Relaxed structures: Cc Ga2Se3(010) on Fm-3m BaF2(110)

2 cells of Ga2Se3(010) on 3 of BaF2(110), with [101] along [1-1-2]; the film is strained by −1.6% and −3.0% in the plane and +1.5% along its normal. The learned potential PET-MAD placed the film on the substrate, for up to three pairs of terminations. DFT then relaxed up to 6 Å on each side of the interface, with the rest of the substrate held and the rest of the film rigid, and the same atoms of each slab alone.

The interface (27 Ba, 54 F, 32 Ga and 48 Se atoms), relaxed in r2SCAN+rVV10:
161
Lattice="4.3524 6.1552 0 -8.7048 6.1552 0 0 0 56" pbc="T T F"
F -6.527 4.73 6.949
F -2.175 4.73 6.949
F 2.177 4.73 6.949
Ba -0.001 0 7.037
Ba -4.354 6.155 7.037
Ba -0.001 6.155 7.037
F -6.528 7.579 6.959
F -2.176 7.579 6.959
F 2.176 7.579 6.959
Ba -2.179 3.079 9.014
Ba 2.174 3.079 9.014
Ba -2.179 9.234 9.014
F 0 1.529 9.094
F -4.354 4.629 9.092
F -0.001 4.629 9.092
F -4.352 7.684 9.094
F 0 7.684 9.094
F -4.354 10.784 9.092
Ba -0.002 0 11.288
F -2.177 1.545 11.256
F -2.175 4.61 11.256
F 2.177 4.61 11.256
Ba -4.354 6.156 11.288
Ba -0.002 6.156 11.288
F -6.53 7.7 11.256
F -2.177 7.7 11.256
F -2.176 10.765 11.256
F 0 1.539 13.454
Ba -2.176 3.078 13.454
Ba 2.176 3.078 13.454
F -4.352 4.616 13.454
F 0 4.616 13.454
F -4.352 7.694 13.454
F 0 7.694 13.454
Ba -2.176 9.233 13.454
F -4.352 10.772 13.454
Ba 0 0 15.63
F -2.176 1.539 15.63
F -6.529 4.616 15.63
F -2.176 4.616 15.63
F 2.176 4.616 15.63
Ba -4.352 6.155 15.63
Ba 0 6.155 15.63
F -6.529 7.694 15.63
F -2.176 7.694 15.63
F 0 1.539 17.806
Ba -2.176 3.078 17.806
Ba 2.176 3.078 17.806
F -4.352 4.616 17.806
F 0 4.616 17.806
F -4.352 7.694 17.806
F 0 7.694 17.806
Ba -2.176 9.233 17.806
F -4.352 10.772 17.806
Ba 0.015 6.142 19.945
F -6.543 4.631 19.982
F -2.202 4.647 19.966
F 2.216 4.575 20.041
Ba -4.365 6.183 19.996
Ba 4.342 6.156 20.031
F -6.548 7.702 20.015
F -2.176 7.725 20.006
F 2.182 7.684 19.959
F -0.019 7.748 22.048
Ba -2.197 3.117 22.148
F 0.043 4.608 22.083
Ba -2.162 9.274 22.143
F -0.092 1.537 22.212
F -4.436 4.704 22.236
F -4.287 7.754 22.157
Ba -6.552 9.161 22.265
F -4.329 10.798 22.371
F -6.57 6.942 23.805
F -2.135 4.842 24.006
Ba -0.036 6.238 24.134
F 2.12 7.667 24.212
F -2.133 7.792 24.247
Ba -4.16 6.275 24.337
F 2.043 4.643 24.357
Ba 4.124 6.213 24.426
F -5.249 4.129 25.618
Se -4.002 9.681 26.893
Se -1.694 3.543 26.951
Ga -6.207 4.456 27.134
Se -6.16 6.837 27.113
Se 0.737 6.736 27.333
Ga 0.244 4.495 27.745
Ga -2.661 4.209 29.044
Se -2.88 6.678 28.995
Ga -4.754 10.378 29.038
Se -0.655 0.522 29.07
Se -5.031 3.696 29.161
Ga -7.071 7.356 29.205
Ga -0.608 7.454 29.157
Se 1.616 3.605 29.458
Ga -1.678 1.39 31.113
Se -1.626 3.716 31.101
Ga -3.829 7.538 31.098
Se -3.712 9.854 31.087
Se -6.009 6.454 31.192
Se 0.458 6.519 31.154
Se -2.774 6.49 33.044
Se 3.755 6.49 33.044
Se -4.852 3.705 33.067
Se 1.676 3.705 33.067
Ga -7.115 7.541 33.096
Ga -0.587 7.541 33.096
Se -1.765 3.619 34.957
Ga -5.968 4.278 35.04
Ga 0.56 4.278 35.04
Se -3.941 9.774 34.957
Ga -1.617 1.199 35.089
Ga -3.793 7.354 35.089
Se -6.119 6.699 35.174
Se 0.409 6.699 35.174
Ga -2.761 4.462 37.033
Ga -4.937 10.617 37.033
Se -0.502 0.627 37.063
Se 1.579 3.414 37.086
Se -2.678 6.783 37.063
Se -0.597 9.569 37.086
Se -1.686 3.412 38.962
Ga -6.027 4.463 39.014
Ga 0.501 4.463 39.014
Se -5.941 6.783 38.985
Se 0.588 6.783 38.985
Se -3.862 9.568 38.962
Se -0.677 0.541 40.876
Se -2.853 6.696 40.876
Ga -2.705 4.277 41.007
Ga -7.057 7.356 40.958
Ga -0.528 7.356 40.958
Ga -4.881 10.432 41.007
Se -5.031 3.621 41.093
Se 1.497 3.621 41.093
Ga -1.673 1.385 42.952
Se -1.59 3.705 42.981
Se -6.038 6.491 43.004
Se 0.491 6.491 43.004
Ga -3.849 7.54 42.952
Se -3.766 9.86 42.981
Se -4.884 3.709 44.899
Se 1.644 3.709 44.899
Se -2.769 6.493 44.878
Se 3.759 6.493 44.878
Ga -7.098 7.545 44.947
Ga -0.57 7.545 44.947
Se -1.753 3.621 46.682
Se -3.93 9.776 46.682
Ga -1.65 1.223 46.902
Ga -5.933 4.226 46.938
Ga 0.596 4.226 46.938
Ga -3.826 7.378 46.902
Se -6.125 6.677 47.013
Se 0.403 6.677 47.013
Ga -3.125 4.545 48.422
Ga -5.301 10.7 48.422
Se -0.502 0.608 48.876
Se -2.678 6.764 48.876
Se 1.455 3.502 49.037
Se -0.721 9.658 49.037

The strained slab of Cc Ga2Se3(010) alone (32 Ga and 48 Se atoms), relaxed in r2SCAN+rVV10:
80
Lattice="4.3524 6.1552 0 -8.7048 6.1552 0 0 0 35.84" pbc="T T F"
Se -1.819 3.502 6.909
Se -3.995 9.657 6.909
Se -5.955 6.792 7.057
Se 0.574 6.792 7.057
Ga -6.402 4.57 7.497
Ga 0.126 4.57 7.497
Se -0.705 0.545 8.928
Se -2.881 6.701 8.928
Ga -2.676 4.252 9.008
Ga -7.111 7.396 9.038
Ga -0.582 7.396 9.038
Ga -4.852 10.408 9.008
Se -5.023 3.643 9.235
Se 1.506 3.643 9.235
Ga -1.676 1.409 11.004
Se -1.623 3.731 11.043
Ga -3.852 7.564 11.004
Se -3.8 9.886 11.043
Se -6.054 6.512 11.059
Se 0.475 6.512 11.059
Se -2.79 6.51 12.939
Se 3.739 6.51 12.939
Se -4.868 3.726 12.962
Se 1.66 3.726 12.962
Ga -7.131 7.561 12.991
Ga -0.603 7.561 12.991
Se -1.781 3.639 14.852
Ga -5.984 4.299 14.935
Ga 0.544 4.299 14.935
Se -3.957 9.794 14.852
Ga -1.633 1.219 14.985
Ga -3.809 7.375 14.985
Se -6.135 6.719 15.07
Se 0.393 6.719 15.07
Ga -2.777 4.483 16.929
Ga -4.953 10.638 16.929
Se -0.518 0.648 16.958
Se 1.563 3.434 16.981
Se -2.694 6.803 16.958
Se -0.613 9.589 16.981
Se -1.702 3.433 18.857
Ga -6.043 4.483 18.909
Ga 0.486 4.483 18.909
Se -5.957 6.803 18.88
Se 0.572 6.803 18.88
Se -3.878 9.588 18.857
Se -0.693 0.561 20.771
Se -2.869 6.716 20.771
Ga -2.721 4.297 20.903
Ga -7.073 7.376 20.853
Ga -0.544 7.376 20.853
Ga -4.897 10.452 20.903
Se -5.047 3.641 20.988
Se 1.481 3.641 20.988
Ga -1.689 1.405 22.847
Ga -3.865 7.56 22.847
Se -1.606 3.725 22.876
Se -6.054 6.511 22.899
Se 0.475 6.511 22.899
Se -3.782 9.88 22.876
Se -4.9 3.729 24.794
Se 1.628 3.729 24.794
Se -2.785 6.514 24.773
Se 3.743 6.514 24.773
Ga -7.114 7.565 24.843
Ga -0.586 7.565 24.843
Se -1.769 3.641 26.577
Se -3.946 9.796 26.577
Ga -1.666 1.243 26.797
Ga -5.949 4.246 26.833
Ga 0.58 4.246 26.833
Ga -3.842 7.398 26.797
Se -6.141 6.697 26.908
Se 0.387 6.697 26.908
Ga -3.141 4.565 28.317
Ga -5.317 10.721 28.317
Se -0.518 0.629 28.771
Se -2.694 6.784 28.771
Se 1.439 3.523 28.932
Se -0.737 9.678 28.932
